Relaxed surfaces of Fe2CoAl4 (I4/mmm)

Miller indices refer to the conventional cell with roughly a = 5.7 Å, c = 5.7 Å. A slab's termination, or an adsorbate's site, needn't be the most stable one. Unless it was free, the lattice is the bulk crystal's, which may come from another functional.

A (101) slab (12 Al, 3 Co and 6 Fe atoms, net moment 7 μB), relaxed in r2SCAN with the first 7 atoms held:
21
Lattice="4.9722 0 0 1.5199 4.7342 0 0 0 24.1634" pbc="T T F"
Fe 0.206 0.15 11.079
Al 2.692 0.15 11.079
Al 0.966 2.517 11.079
Co 3.452 2.517 11.079
Al 4.418 1.409 13.084
Al 2.692 3.776 13.084
Fe 5.178 3.776 13.084
Al 5.625 2.501 7.019
Al 4.1 4.591 7.019
Co 0.146 0.106 7.075
Fe 3.056 2.229 7.15
Fe 1.722 1.255 9.087
Al 4.21 1.253 9.058
Al 2.48 3.626 9.058
Al 2.828 0.289 15
Al 1.14 2.605 15
Co 0.342 0.249 15.133
Fe 3.624 2.642 15.168
Fe 2.248 1.639 16.929
Al 4.703 1.55 17.194
Al 2.913 4.004 17.194

A (112) slab (20 Al, 5 Co and 10 Fe atoms, net moment 11.8 μB), relaxed in r2SCAN:
35
Lattice="4.9722 0 0 0 8.2862 0 0 0 25.5934" pbc="T T F"
Al 3.893 6.455 7.064
Fe 1.389 6.13 7.273
Al 0.976 0.047 8.173
Co 3.676 4.219 8.164
Al 1.147 3.952 8.288
Al 2.71 2.098 9.239
Fe 0.159 2.014 9.442
Al 2.64 6.116 9.404
Fe 0.159 6.227 9.366
Co 2.011 0.016 10.431
Al 4.451 4.128 10.505
Al 4.5 8.276 10.609
Al 1.196 2.077 11.64
Fe 3.658 6.207 11.637
Fe 3.66 2.069 11.662
Al 1.173 6.258 11.673
Al 2.898 4.149 12.797
Co 0.412 4.151 12.797
Al 2.898 8.277 12.797
Fe 2.137 2.069 13.931
Al 4.623 6.258 13.92
Al 4.601 2.077 13.954
Fe 2.139 6.207 13.957
Al 1.297 8.276 14.985
Al 1.346 4.128 15.089
Co 3.786 0.016 15.162
Fe 0.665 2.014 16.151
Al 3.157 6.116 16.19
Fe 0.666 6.227 16.228
Al 3.087 2.098 16.354
Al 4.65 3.952 17.305
Al 4.821 0.047 17.421
Co 2.121 4.219 17.429
Fe 4.408 6.13 18.32
Al 1.904 6.455 18.529
